Relaxed structures from a DFT study of these cases:
- tetrakis(tert-butoxo)hafnium adsorbed on a full inhibitor layer of acetylacetone (enol) (bound by Hacac → C5H7O2* + ½ H2; 2.7 per nm²) on bare W(110)
- the reaction Hf(OtBu)4 → C16H35HfO4* + H* (by C-H scission; Hf(OtBu)4 = tetrakis(tert-butoxo)hafnium) at a full inhibitor layer of acetylacetone (enol) (bound by Hacac → C5H7O2* + ½ H2; 2.7 per nm²) on bare W(110)
- the reaction Hf(OtBu)4 → Hf(OtBu)3* + OtBu* (Hf(OtBu)4 = tetrakis(tert-butoxo)hafnium) at a full inhibitor layer of acetylacetone (enol) (bound by Hacac → C5H7O2* + ½ H2; 2.7 per nm²) on bare W(110)
- the reaction [C5H7O2]* + Hf(OtBu)4 → OtBu* + [C5H7O2]Hf(OtBu)3* (Hf(OtBu)4 = tetrakis(tert-butoxo)hafnium) at a full inhibitor layer of acetylacetone (enol) (bound by Hacac → C5H7O2* + ½ H2; 2.7 per nm²) on bare W(110)
- tetrakis(tert-butoxo)hafnium adsorbed on a full inhibitor layer of acetylacetone (enol) (bound by Hacac → C5H7O2* + ½ H2; 2.7 per nm²), less one molecule per cell, on bare W(110)
- the reaction Hf(OtBu)4 → C16H35HfO4* + H* (by C-H scission; Hf(OtBu)4 = tetrakis(tert-butoxo)hafnium) at a full inhibitor layer of acetylacetone (enol) (bound by Hacac → C5H7O2* + ½ H2; 2.7 per nm²), less one molecule per cell, on bare W(110)

They can include metastable forms and reference structures, such as a clean host or a free molecule. Learned potentials proposed many of the starting structures, and made any amorphous part.

A slab (C36H64HfO12W84), relaxed in r2SCAN+rVV10 with the first 42 atoms held:
197
Lattice="12.9382 0 0 -5.9863 11.47 0 0 0 32.5" pbc="T T F"
W 3.862 0.273 6
W 11.586 0.819 6
W 6.373 1.365 6
W 1.159 1.912 6
W 8.883 2.458 6
W 3.669 3.004 6
W -1.545 3.55 6
W 6.179 4.096 6
W 0.965 4.643 6
W 8.69 5.189 6
W 3.476 5.735 6
W -1.738 6.281 6
W 5.986 6.827 6
W 0.772 7.374 6
W 8.497 7.92 6
W 3.283 8.466 6
W -1.931 9.012 6
W 5.793 9.558 6
W 0.579 10.104 6
W -4.635 10.651 6
W 3.09 11.197 6
W 0 0 8.235
W 7.724 0.546 8.235
W 2.51 1.092 8.235
W 10.235 1.639 8.235
W 5.021 2.185 8.235
W -0.193 2.731 8.235
W 7.531 3.277 8.235
W 2.317 3.823 8.235
W 10.042 4.37 8.235
W 4.828 4.916 8.235
W -0.386 5.462 8.235
W 7.338 6.008 8.235
W 2.124 6.554 8.235
W -3.09 7.101 8.235
W 4.635 7.647 8.235
W -0.579 8.193 8.235
W 7.145 8.739 8.235
W 1.931 9.285 8.235
W -3.283 9.832 8.235
W 4.441 10.378 8.235
W -0.772 10.924 8.235
W 11.6 0.825 10.45
W 8.669 5.189 10.448
W 0.752 7.373 10.431
W -1.922 8.996 10.45
W 5.783 9.561 10.44
W 3.102 11.187 10.447
W 3.839 0.276 10.465
W 6.366 1.348 10.515
W 1.153 1.893 10.502
W 8.861 2.457 10.462
W 3.654 3.007 10.471
W -1.54 3.531 10.496
W 6.162 4.064 10.494
W 0.946 4.641 10.465
W 3.475 5.714 10.51
W -1.753 6.256 10.464
W 5.981 6.819 10.468
W 8.516 7.922 10.492
W 3.267 8.442 10.459
W 0.597 10.115 10.482
W -4.637 10.63 10.518
W 4.44 10.301 12.529
W 2.515 1.032 12.622
W 10.208 1.601 12.643
W 7.561 3.256 12.634
W -0.388 5.468 12.625
W 7.355 5.963 12.597
W 2.061 6.567 12.644
W -0.572 8.147 12.562
W -0.814 10.888 12.648
W 7.864 0.513 12.696
W -0.136 2.775 12.731
W 2.265 3.785 12.718
W 9.98 4.356 12.681
W 4.911 4.955 12.72
W -3.094 7.088 12.678
W 4.67 7.62 12.675
W 7.052 8.691 12.655
W 1.892 9.278 12.67
W -3.164 9.785 12.735
W 4.976 2.106 12.809
W 6.909 11.382 12.827
O 11.991 1.478 14.137
O 7.517 1.899 14.245
O 4.123 3.728 14.164
O -0.651 4.193 14.284
O 4.519 6.398 14.345
O -3.543 8.409 14.323
O 1.51 10.654 14.31
O -3.628 11.164 14.275
C 2.353 5.309 14.633
C 3.135 6.559 14.629
C 0.127 10.707 14.639
C 5.518 0.572 14.736
C 10.695 1.608 14.726
C 6.163 1.897 14.685
C -2.019 4.254 14.705
C 8.012 8.408 14.656
C 10.232 2.975 14.79
C 2.841 3.929 14.772
C 7.412 9.713 14.825
C -4.968 11.064 14.765
H 1.412 5.408 15.172
H 7.873 6.322 15.188
H 4.606 0.561 15.33
H 9.268 3.042 15.287
H 4.592 11.04 15.336
H 0.007 8.686 15.352
H 6.492 9.67 15.399
H -1.895 6.238 15.515
H 3.337 8.496 15.542
C 7.606 7.308 15.6
C 10.314 0.563 15.721
H 6.341 3.784 15.697
C -0.259 9.698 15.679
H 0.824 1.49 15.771
C -2.197 5.235 15.832
H 6.526 7.318 15.75
C 2.929 7.508 15.779
H 9.231 0.578 15.854
C 6.087 2.744 15.925
H -1.334 9.722 15.851
C 0.833 0.428 16
H 2.924 2.18 16.004
H 1.866 7.623 15.99
C 2.659 3.235 16.077
H 9.694 5.276 16.135
H 5.1 2.718 16.375
H 1.613 3.309 16.378
H 12.83 0.178 16.486
H 8.11 7.403 16.572
H 0.264 9.902 16.623
H 1.643 0.218 16.707
H 10.792 0.707 16.695
H 6.811 2.362 16.656
H -1.604 4.945 16.708
H 3.427 7.129 16.678
H 3.268 3.708 16.858
H -3.159 8.955 16.957
H 5.422 5.202 17.322
H -1.36 2.834 17.426
H -1.178 7.515 17.566
H 9.148 2.297 17.857
H -2.55 10.306 17.929
C -3.143 9.389 17.959
H 5.458 6.771 18.139
C 5.142 5.73 18.236
H -4.167 9.646 18.239
H 4.054 5.705 18.334
H -0.753 1.587 18.53
C -1.116 2.615 18.468
C -1.161 7.957 18.564
H -0.466 8.798 18.561
H 5.71 3.07 18.715
H -0.312 3.285 18.782
H 9.638 0.926 18.87
C 9.414 1.995 18.873
O -3.4 7.258 18.991
C -2.564 8.402 18.967
O 10.239 4.186 19.315
O 7.206 5.146 19.275
H -0.794 7.205 19.268
C 10.602 2.818 19.363
H 8.548 2.167 19.517
C 5.803 5.095 19.454
C 5.394 3.632 19.595
H 4.311 3.536 19.702
Hf 9.004 5.59 19.809
C -2.548 9.021 20.363
H -1.923 9.916 20.387
H 5.87 3.193 20.476
H 5.761 6.916 20.617
C 5.444 5.875 20.716
H -3.562 9.294 20.663
C 10.944 2.461 20.808
H 11.225 1.409 20.897
H 4.367 5.858 20.896
H -2.156 8.304 21.088
H -1.163 3.075 21.158
H 10.082 2.646 21.453
H 5.949 5.442 21.582
O 9.042 5.769 21.71
H -1.777 6.651 23.017
H -1.859 4.884 23.123
C 9.154 5.858 23.116
H -3.897 8.014 23.093
H 7.474 7.205 23.259
H 8.856 3.735 23.386
H 7.365 4.69 23.44
C -2.304 5.814 23.48
C 8.523 7.174 23.559
C 8.416 4.673 23.732
H -2.165 5.875 24.561
H 8.579 7.288 24.644
H 8.474 4.701 24.821

A slab (C36H64HfO12W84), relaxed in r2SCAN+rVV10 with the first 42 atoms held:
197
Lattice="12.9382 0 0 -5.9863 11.47 0 0 0 32.5" pbc="T T F"
W 3.862 0.273 6
W 11.586 0.819 6
W 6.373 1.365 6
W 1.159 1.912 6
W 8.883 2.458 6
W 3.669 3.004 6
W -1.545 3.55 6
W 6.179 4.096 6
W 0.965 4.643 6
W 8.69 5.189 6
W 3.476 5.735 6
W -1.738 6.281 6
W 5.986 6.827 6
W 0.772 7.374 6
W 8.497 7.92 6
W 3.283 8.466 6
W -1.931 9.012 6
W 5.793 9.558 6
W 0.579 10.104 6
W -4.635 10.651 6
W 3.09 11.197 6
W 0 0 8.235
W 7.724 0.546 8.235
W 2.51 1.092 8.235
W 10.235 1.639 8.235
W 5.021 2.185 8.235
W -0.193 2.731 8.235
W 7.531 3.277 8.235
W 2.317 3.823 8.235
W 10.042 4.37 8.235
W 4.828 4.916 8.235
W -0.386 5.462 8.235
W 7.338 6.008 8.235
W 2.124 6.554 8.235
W -3.09 7.101 8.235
W 4.635 7.647 8.235
W -0.579 8.193 8.235
W 7.145 8.739 8.235
W 1.931 9.285 8.235
W -3.283 9.832 8.235
W 4.441 10.378 8.235
W -0.772 10.924 8.235
W 8.669 5.188 10.448
W 0.753 7.373 10.431
W -1.922 8.996 10.45
W 5.783 9.562 10.44
W 3.103 11.187 10.448
W 3.838 0.276 10.465
W 11.601 0.825 10.451
W 6.366 1.348 10.515
W 1.152 1.892 10.502
W 8.862 2.459 10.463
W 3.654 3.006 10.468
W -1.54 3.531 10.496
W 6.162 4.064 10.493
W 0.946 4.642 10.464
W 3.476 5.715 10.51
W -1.752 6.256 10.465
W 5.98 6.819 10.468
W 8.516 7.92 10.49
W 3.267 8.443 10.46
W 0.598 10.115 10.483
W -4.637 10.629 10.517
W 4.442 10.302 12.529
W 2.511 1.032 12.62
W 10.208 1.602 12.645
W 7.56 3.257 12.636
W -0.386 5.468 12.625
W 7.356 5.961 12.598
W 2.061 6.569 12.647
W -0.57 8.147 12.563
W 7.864 0.517 12.697
W -0.134 2.772 12.73
W 2.265 3.787 12.711
W 9.981 4.356 12.683
W 4.909 4.956 12.718
W -3.092 7.089 12.676
W 4.67 7.622 12.676
W 7.055 8.685 12.651
W 1.891 9.28 12.672
W -3.166 9.787 12.737
W -0.816 10.887 12.651
W 4.974 2.105 12.805
W 6.908 11.378 12.833
O 11.997 1.476 14.139
O 4.116 3.724 14.157
O 7.517 1.906 14.251
O -0.645 4.189 14.282
O 4.518 6.395 14.345
O -3.534 8.406 14.323
O 1.513 10.662 14.31
O -3.647 11.16 14.275
C 2.353 5.304 14.642
C 3.134 6.553 14.635
C 0.129 10.714 14.638
C 5.515 0.579 14.728
C 10.701 1.604 14.726
C 6.161 1.905 14.684
C -2.013 4.251 14.704
C 8.023 8.392 14.654
C 10.237 2.97 14.789
C 2.835 3.923 14.764
C 7.412 9.686 14.835
C -4.984 11.043 14.776
H 1.41 5.402 15.177
H 7.922 6.299 15.165
H 4.605 0.567 15.325
H 9.273 3.036 15.286
H 4.609 11.036 15.332
H 0.031 8.703 15.377
H 6.49 9.631 15.407
H -1.89 6.23 15.53
C 7.629 7.275 15.584
H 3.342 8.487 15.554
C 10.317 0.556 15.717
H 6.329 3.79 15.707
H 6.547 7.261 15.721
C -0.243 9.716 15.693
H 9.233 0.561 15.838
H 0.77 1.457 15.805
C -2.18 5.222 15.842
C 2.937 7.497 15.791
H 2.881 2.136 15.936
C 6.066 2.75 15.924
H -1.317 9.733 15.873
C 0.814 0.394 16.021
C 2.624 3.191 16.042
H 1.876 7.609 16.015
H 9.717 5.251 16.167
H 1.573 3.265 16.322
H 5.07 2.731 16.352
H 12.828 0.111 16.523
H 8.122 7.372 16.561
H 0.286 9.94 16.629
H 1.643 0.201 16.711
H 10.784 0.702 16.696
H 6.767 2.362 16.673
H -1.567 4.927 16.703
H 3.447 7.114 16.683
H 3.219 3.629 16.85
H -3.146 8.96 16.994
H 5.163 5.38 17.274
H 11.342 2.847 17.583
H -1.118 7.585 17.597
H 8.89 2.307 17.691
H 5.924 7.693 17.935
H -2.553 10.34 17.934
C -3.125 9.411 17.989
C 4.82 5.197 18.295
H -4.15 9.65 18.281
H 3.755 5.435 18.353
H 4.954 4.137 18.519
C 11.46 2.586 18.636
C -1.1 8.036 18.59
H -0.427 8.894 18.572
H 9.238 0.9 18.71
H 11.805 1.551 18.7
C 9.02 1.971 18.721
C 5.536 7.518 18.94
H 4.505 7.876 18.982
C -2.508 8.453 19.004
H -0.712 3.232 19.07
O -3.312 7.291 19.052
O 6.971 5.624 19.21
H 8.081 2.131 19.256
O 9.787 4.135 19.337
C 5.618 6.034 19.287
H -0.708 7.302 19.298
C 10.14 2.767 19.383
H 6.134 8.101 19.646
Hf 8.802 5.727 19.811
C -2.493 9.09 20.391
H -1.889 9.999 20.398
C 5.121 5.792 20.711
H -3.509 9.345 20.698
C 10.303 2.358 20.845
H 4.076 6.09 20.817
H 10.58 1.305 20.929
H 5.209 4.734 20.965
H -2.077 8.391 21.121
H 11.08 2.961 21.318
H 9.367 2.515 21.386
H 5.722 6.368 21.418
O 8.787 5.9 21.712
C 8.865 5.979 23.121
H -1.99 6.545 23.079
H -3.953 8.134 23.087
H -2.268 4.798 23.194
H 7.337 7.502 23.232
H 8.334 3.903 23.383
H 6.951 5.011 23.373
C -2.618 5.775 23.531
C 8.372 7.359 23.548
C 7.981 4.883 23.709
H -2.506 5.83 24.616
H 8.422 7.472 24.632
H 7.998 4.912 24.8

A slab (C36H64HfO12W84), relaxed in r2SCAN+rVV10 with the first 42 atoms held:
197
Lattice="12.9382 0 0 -5.9863 11.47 0 0 0 32.5" pbc="T T F"
W 3.862 0.273 6
W 11.586 0.819 6
W 6.373 1.365 6
W 1.159 1.912 6
W 8.883 2.458 6
W 3.669 3.004 6
W -1.545 3.55 6
W 6.179 4.096 6
W 0.965 4.643 6
W 8.69 5.189 6
W 3.476 5.735 6
W -1.738 6.281 6
W 5.986 6.827 6
W 0.772 7.374 6
W 8.497 7.92 6
W 3.283 8.466 6
W -1.931 9.012 6
W 5.793 9.558 6
W 0.579 10.104 6
W -4.635 10.651 6
W 3.09 11.197 6
W 0 0 8.235
W 7.724 0.546 8.235
W 2.51 1.092 8.235
W 10.235 1.639 8.235
W 5.021 2.185 8.235
W -0.193 2.731 8.235
W 7.531 3.277 8.235
W 2.317 3.823 8.235
W 10.042 4.37 8.235
W 4.828 4.916 8.235
W -0.386 5.462 8.235
W 7.338 6.008 8.235
W 2.124 6.554 8.235
W -3.09 7.101 8.235
W 4.635 7.647 8.235
W -0.579 8.193 8.235
W 7.145 8.739 8.235
W 1.931 9.285 8.235
W -3.283 9.832 8.235
W 4.441 10.378 8.235
W -0.772 10.924 8.235
W 8.673 5.19 10.45
W -1.763 6.27 10.444
W 0.759 7.373 10.426
W -1.917 9.023 10.435
W 3.85 0.291 10.472
W 11.567 0.805 10.485
W 6.38 1.352 10.499
W 1.137 1.907 10.49
W 8.88 2.47 10.48
W 3.649 3.007 10.472
W -1.538 3.548 10.496
W 6.163 4.072 10.47
W 0.942 4.629 10.455
W 3.476 5.715 10.498
W 5.984 6.822 10.457
W 8.511 7.939 10.488
W 3.293 8.466 10.485
W 5.771 9.555 10.45
W 0.612 10.115 10.475
W -4.64 10.649 10.508
W 3.112 11.179 10.471
W -0.561 8.143 12.522
W 10.278 1.572 12.614
W 7.55 3.265 12.648
W -0.4 5.481 12.634
W 7.344 5.97 12.586
W 2.092 6.559 12.613
W -3.123 7.129 12.622
W 7.855 0.557 12.652
W 2.508 1.033 12.662
W 2.233 3.735 12.662
W 9.982 4.436 12.691
W 4.915 4.965 12.707
W 4.688 7.616 12.675
W 7.109 8.668 12.674
W 1.914 9.278 12.674
W -3.124 9.829 12.711
W -0.778 10.908 12.671
W 6.964 11.414 12.671
W 4.995 2.148 12.754
W -0.271 2.787 12.785
W 4.424 10.327 12.914
H 5.381 8.874 13.825
O 4.16 3.688 14.113
O 1.239 10.688 14.15
O 7.596 1.924 14.272
O -3.422 8.514 14.295
O -3.461 11.27 14.338
O -0.258 4.352 14.4
O 4.528 6.348 14.356
O 11.254 2.094 14.487
C 2.37 5.219 14.539
C -1.445 5.053 14.601
C 3.137 6.46 14.578
C -4.856 11.235 14.625
C 5.469 0.765 14.716
C 6.242 2.015 14.656
C 2.873 3.852 14.712
C 8.145 8.557 14.661
C 7.519 9.874 14.693
C -0.064 10.845 14.707
C 10.326 4.269 14.936
C 10.363 2.887 15.075
H 1.441 5.304 15.086
H 10.876 0.078 15.241
H -0.376 6.817 15.249
H 6.587 9.864 15.237
C 4.181 10.717 15.243
H 3.196 11.181 15.212
H 4.551 0.853 15.294
H 8.334 6.574 15.37
H 1.023 1.687 15.537
H 9.574 4.775 15.527
C -1.25 6.229 15.534
H -2.119 6.889 15.528
H 3.059 8.4 15.466
H 6.464 3.953 15.566
H -0.023 8.925 15.617
C 2.754 7.384 15.683
C 7.865 7.507 15.705
C 0.778 0.657 15.778
C 6.138 2.943 15.837
H 6.805 7.31 15.828
H 1.671 7.385 15.809
C -0.381 9.931 15.841
H -0.293 0.619 15.953
H 9.174 1.338 16.026
H 5.104 8.207 16.041
H -1.461 9.89 15.996
H 3.029 2.217 16.121
C 2.743 3.269 16.082
C 9.565 2.332 16.198
H 5.131 2.999 16.226
H 1.708 3.36 16.411
H 8.764 3.018 16.453
H -1.099 5.847 16.549
H 6.781 2.563 16.635
H 3.196 7.069 16.637
H 1.305 0.353 16.694
H 8.298 7.782 16.678
C 4.244 10.109 16.696
H 3.36 3.836 16.791
H 0.094 10.27 16.77
C 5.153 8.894 16.879
H 10.258 2.292 17.047
H 6.186 9.219 17.008
O 2.916 9.774 17.13
H 11.651 0.144 17.485
H 5.508 0.944 17.696
C 4.716 11.143 17.739
H -1.694 7.55 17.82
H 4.873 8.362 17.793
H 9.946 0.441 17.881
H -0.005 5.559 18.236
H 7.73 1.932 18.497
O 0.746 8.017 18.627
C 5.158 0.934 18.729
H 4.851 10.623 18.692
Hf 1.996 9.496 18.815
H 4.473 0.092 18.851
H 4.611 1.86 18.919
C -1.612 7.769 18.884
H -1.752 8.845 19.018
C -0.006 5.857 19.285
H -2.412 7.247 19.414
C -0.239 7.36 19.411
O 1.025 11.054 19.374
C 7.332 1.934 19.513
C 6.341 0.787 19.683
H 6.858 2.901 19.7
H 0.969 5.6 19.706
H -0.775 5.289 19.813
H 8.166 1.813 20.208
O 3.27 9.055 20.184
H 5.915 9.117 20.151
H 5.35 7.513 20.637
C -0.095 7.785 20.872
H 4.679 11.179 20.941
C 5.462 8.548 20.964
H -0.217 8.868 20.964
C 5.854 0.706 21.127
H 0.892 7.512 21.248
H -0.827 11.342 21.242
C 4.099 9.13 21.328
H 5.341 1.625 21.418
H -0.849 7.304 21.499
C 4.226 10.594 21.743
H 6.698 0.55 21.801
H 6.137 8.573 21.822
H 3.237 11.007 21.956
H 3.318 7.282 22.126
C 3.453 8.317 22.445
H 4.845 10.695 22.637
H 2.475 8.733 22.696
H 4.074 8.325 23.343

A slab (C36H64HfO12W84), relaxed in r2SCAN+rVV10 with the first 42 atoms held:
197
Lattice="12.9382 0 0 -5.9863 11.47 0 0 0 32.5" pbc="T T F"
W 3.862 0.273 6
W 11.586 0.819 6
W 6.373 1.365 6
W 1.159 1.912 6
W 8.883 2.458 6
W 3.669 3.004 6
W -1.545 3.55 6
W 6.179 4.096 6
W 0.965 4.643 6
W 8.69 5.189 6
W 3.476 5.735 6
W -1.738 6.281 6
W 5.986 6.827 6
W 0.772 7.374 6
W 8.497 7.92 6
W 3.283 8.466 6
W -1.931 9.012 6
W 5.793 9.558 6
W 0.579 10.104 6
W -4.635 10.651 6
W 3.09 11.197 6
W 0 0 8.235
W 7.724 0.546 8.235
W 2.51 1.092 8.235
W 10.235 1.639 8.235
W 5.021 2.185 8.235
W -0.193 2.731 8.235
W 7.531 3.277 8.235
W 2.317 3.823 8.235
W 10.042 4.37 8.235
W 4.828 4.916 8.235
W -0.386 5.462 8.235
W 7.338 6.008 8.235
W 2.124 6.554 8.235
W -3.09 7.101 8.235
W 4.635 7.647 8.235
W -0.579 8.193 8.235
W 7.145 8.739 8.235
W 1.931 9.285 8.235
W -3.283 9.832 8.235
W 4.441 10.378 8.235
W -0.772 10.924 8.235
W -1.762 6.269 10.447
W 0.758 7.374 10.427
W -1.916 9.02 10.431
W 3.847 0.293 10.463
W 11.569 0.805 10.482
W 6.38 1.355 10.502
W 1.137 1.912 10.489
W 8.878 2.468 10.482
W 3.649 3.01 10.473
W -1.538 3.549 10.496
W 6.162 4.071 10.476
W 0.939 4.63 10.461
W 8.673 5.19 10.45
W 3.476 5.715 10.499
W 5.985 6.823 10.46
W 8.511 7.936 10.487
W 3.294 8.466 10.483
W 5.773 9.554 10.455
W 0.612 10.117 10.475
W -4.641 10.649 10.505
W 3.112 11.176 10.465
W -0.561 8.152 12.526
W 2.512 1.04 12.649
W 10.28 1.564 12.606
W -0.407 5.486 12.644
W 7.344 5.969 12.588
W 2.09 6.56 12.606
W -3.119 7.13 12.626
W -0.782 10.915 12.643
W 7.873 0.538 12.662
W 7.552 3.259 12.652
W 2.235 3.737 12.672
W 9.979 4.432 12.688
W 4.91 4.974 12.717
W 4.69 7.614 12.676
W 7.118 8.668 12.68
W 1.922 9.282 12.672
W -3.126 9.827 12.701
W 6.97 11.42 12.668
W 4.993 2.148 12.761
W -0.271 2.786 12.786
W 4.452 10.321 12.91
H 5.418 8.863 13.817
O 4.161 3.704 14.131
O 1.328 10.675 14.206
O 7.602 1.913 14.264
O -3.402 8.516 14.294
O -3.444 11.259 14.316
O -0.284 4.342 14.404
O 4.502 6.374 14.376
O 11.247 2.07 14.494
C 2.357 5.24 14.547
C 6.243 1.984 14.649
C -1.485 5.025 14.604
C 3.108 6.492 14.583
C -4.839 11.229 14.618
C 5.486 0.718 14.682
C 2.873 3.877 14.727
C 8.168 8.558 14.671
C 7.546 9.868 14.735
C -0.011 10.808 14.666
C 10.291 4.222 14.937
C 10.357 2.843 15.1
H 1.421 5.31 15.086
H 10.968 0.074 15.227
C 4.314 10.682 15.22
H 3.31 11.105 15.206
H 4.568 0.785 15.262
H 8.384 6.56 15.316
H -0.43 6.773 15.307
H 6.613 9.859 15.28
H 1.135 1.71 15.433
H 9.537 4.721 15.53
H 2.974 8.454 15.468
H -0.027 8.874 15.548
C -1.308 6.178 15.569
H -2.174 6.84 15.567
C 0.831 0.712 15.732
H 6.543 3.849 15.677
H 1.58 7.421 15.708
C 2.669 7.43 15.664
C 7.889 7.469 15.676
H 6.832 7.244 15.77
C -0.385 9.879 15.775
H -0.239 0.75 15.91
C 6.144 2.848 15.876
H -1.472 9.844 15.881
H 5.023 8.057 15.956
H 9.221 1.258 16.067
C 2.751 3.307 16.103
H 3.047 2.258 16.15
C 9.567 2.273 16.224
H 5.124 2.954 16.22
H 1.716 3.39 16.439
H 8.734 2.927 16.459
H -1.173 5.769 16.576
H 3.042 7.127 16.648
H 1.347 0.43 16.661
H 6.723 2.373 16.675
H 8.297 7.716 16.667
C 4.407 10.053 16.666
H 0.046 10.21 16.728
H 3.37 3.885 16.801
C 5.129 8.71 16.816
H 6.189 8.886 16.989
H 10.246 2.282 17.085
O 3.07 9.934 17.174
H 6.159 11.148 17.398
H 4.674 1.097 17.642
H 0.827 6.085 17.571
H 10.597 0.473 17.741
H 4.748 8.192 17.701
C 5.117 10.984 17.661
H -1.243 7.649 17.906
H -1.812 11.044 18.391
C 4.471 0.605 18.595
H 5.095 10.508 18.644
O 6.779 0.018 18.746
C 0.862 5.955 18.652
Hf 2.002 9.959 18.785
H 6.308 2.624 18.855
H 0.305 5.054 18.918
H 1.907 5.816 18.942
O 1.028 8.313 18.941
C -1.171 7.417 18.97
H 3.638 1.118 19.083
H -1.784 6.538 19.181
C 0.289 7.184 19.355
C 5.723 0.634 19.467
H -1.575 8.262 19.53
C 6.135 2.07 19.778
H 5.359 2.584 20.35
O 3.108 10.117 20.339
H 7.058 2.074 20.362
H 5.473 8.942 20.439
H -0.766 10.295 20.537
C -0.5 11.331 20.763
H 5.355 11.44 20.796
C 0.427 7.039 20.868
H 1.477 6.9 21.134
H -0.139 6.179 21.233
H 4.247 7.888 21.164
H 4.676 0.302 21.348
C 4.835 8.796 21.314
H 0.059 7.936 21.369
H 0.407 11.333 21.373
C 3.908 9.994 21.498
H 10.019 0.664 21.747
C 4.71 11.282 21.661
H 5.474 8.656 22.188
H 2.379 8.888 22.548
H 5.333 11.241 22.557
C 2.988 9.781 22.696
H 2.323 10.638 22.817
H 3.566 9.66 23.615

A slab (C31H57HfO10W84), relaxed in r2SCAN+rVV10 with the first 42 atoms held:
183
Lattice="12.9382 0 0 -5.9863 11.47 0 0 0 30" pbc="T T F"
W 3.862 0.273 6
W 11.586 0.819 6
W 6.373 1.365 6
W 1.159 1.912 6
W 8.883 2.458 6
W 3.669 3.004 6
W -1.545 3.55 6
W 6.179 4.096 6
W 0.965 4.643 6
W 8.69 5.189 6
W 3.476 5.735 6
W -1.738 6.281 6
W 5.986 6.827 6
W 0.772 7.374 6
W 8.497 7.92 6
W 3.283 8.466 6
W -1.931 9.012 6
W 5.793 9.558 6
W 0.579 10.104 6
W -4.635 10.651 6
W 3.09 11.197 6
W 0 0 8.235
W 7.724 0.546 8.235
W 2.51 1.092 8.235
W 10.235 1.639 8.235
W 5.021 2.185 8.235
W -0.193 2.731 8.235
W 7.531 3.277 8.235
W 2.317 3.823 8.235
W 10.042 4.37 8.235
W 4.828 4.916 8.235
W -0.386 5.462 8.235
W 7.338 6.008 8.235
W 2.124 6.554 8.235
W -3.09 7.101 8.235
W 4.635 7.647 8.235
W -0.579 8.193 8.235
W 7.145 8.739 8.235
W 1.931 9.285 8.235
W -3.283 9.832 8.235
W 4.441 10.378 8.235
W -0.772 10.924 8.235
W 3.647 2.995 10.443
W 8.667 5.198 10.445
W 5.783 9.571 10.448
W 3.843 0.269 10.465
W 11.59 0.83 10.452
W 6.373 1.351 10.505
W 1.145 1.875 10.497
W 8.861 2.469 10.463
W -1.537 3.537 10.513
W 6.159 4.081 10.483
W 0.958 4.63 10.473
W 3.473 5.729 10.461
W -1.749 6.257 10.478
W 5.986 6.827 10.468
W 0.775 7.366 10.471
W 8.505 7.924 10.508
W 3.277 8.454 10.452
W -1.917 8.986 10.456
W 0.603 10.11 10.488
W -4.642 10.623 10.527
W 3.097 11.197 10.459
W 4.431 10.314 12.544
W 2.55 1.09 12.631
W 7.543 3.291 12.643
W 2.367 3.799 12.593
W 4.83 4.93 12.624
W 7.297 5.97 12.621
W 2.113 6.528 12.628
W 4.598 7.628 12.614
W -0.569 8.128 12.593
W -0.81 10.859 12.644
W 7.837 0.553 12.726
W 10.201 1.602 12.665
W 4.976 2.139 12.734
W -0.108 2.788 12.73
W 9.965 4.38 12.676
W -0.333 5.461 12.67
W -3.125 7.091 12.689
W 7.021 8.723 12.707
W 1.915 9.251 12.697
W -3.159 9.792 12.718
W 6.91 11.399 12.83
O 12.003 1.505 14.137
O 7.308 1.965 14.245
O -3.537 11.196 14.248
O -0.594 4.191 14.313
O -3.568 8.46 14.318
O 1.371 10.676 14.267
C 10.713 1.651 14.733
C 5.937 1.942 14.694
C 10.239 3.021 14.736
C -1.972 4.288 14.678
C 7.99 8.521 14.671
C 0.009 10.736 14.69
C -4.873 11.184 14.735
C 5.386 0.581 14.76
C 7.43 9.867 14.815
H 4.428 0.538 15.274
H 9.286 3.098 15.254
H 7.829 6.477 15.323
H 2.551 5.795 15.388
H -0.04 8.701 15.37
H 6.537 9.868 15.435
H 4.669 11.14 15.527
H 6.055 3.86 15.627
H -1.773 6.229 15.588
H 1.268 1.639 15.682
H 1.102 6.759 15.742
C 7.589 7.485 15.688
H 3.993 7.927 15.744
C -0.352 9.697 15.709
C 10.369 0.687 15.816
C -2.155 5.234 15.833
C 1.023 0.606 15.943
C 5.74 2.844 15.88
H 6.514 7.527 15.865
H -1.431 9.679 15.859
H 9.288 0.69 15.953
H 9.722 5.324 16.071
H 2.534 8.849 16.114
H 4.684 2.876 16.154
C 1.896 6.158 16.191
H 0.029 0.586 16.382
C 3.308 8.212 16.55
H 8.115 7.637 16.637
H 1.739 0.252 16.696
H 6.317 2.494 16.744
H -1.625 4.868 16.722
H 1.436 5.291 16.671
H 0.134 9.899 16.674
H 10.84 0.94 16.775
H 4.478 5.765 17.083
C 2.69 6.978 17.2
H -3.027 8.797 17.18
H 7.505 0.265 17.287
H 3.858 8.793 17.296
C 3.775 6.118 17.843
H 5.164 0.521 18.104
H -3.321 6.433 18.099
O 1.799 7.409 18.213
C -3.115 9.18 18.199
C 7.893 0.53 18.274
H 8.102 1.603 18.287
H 3.329 5.25 18.332
H -2.519 10.093 18.276
H -4.162 9.431 18.389
H 2.844 11.462 18.43
H 4.325 6.696 18.589
O -1.257 7.844 18.872
C 5.537 0.807 19.091
H 5.619 1.895 19.126
C -3.408 6.85 19.102
C -2.606 8.144 19.198
H 8.474 7.023 19.322
O 0.724 10.216 19.299
C 6.887 0.145 19.353
Hf 0.561 8.306 19.369
H 4.811 0.489 19.842
H -3.019 6.118 19.812
C -2.662 8.702 20.618
C 7.409 0.51 20.739
H -2.069 9.619 20.687
H 7.554 1.588 20.831
H 0.685 5.114 20.837
H 8.363 0.013 20.922
H 2.97 6.158 20.922
H -3.688 8.937 20.912
O 0.87 7.732 21.182
H -2.255 7.976 21.325
H 6.7 0.185 21.503
C 0.482 5.474 21.849
H -0.588 5.672 21.936
C 2.769 6.5 21.939
C 1.275 6.75 22.119
H 3.326 7.424 22.109
H 0.748 4.685 22.556
H 3.13 5.744 22.64
C 0.978 7.286 23.515
H -0.089 7.487 23.62
H 1.522 8.217 23.682
H 1.274 6.566 24.281
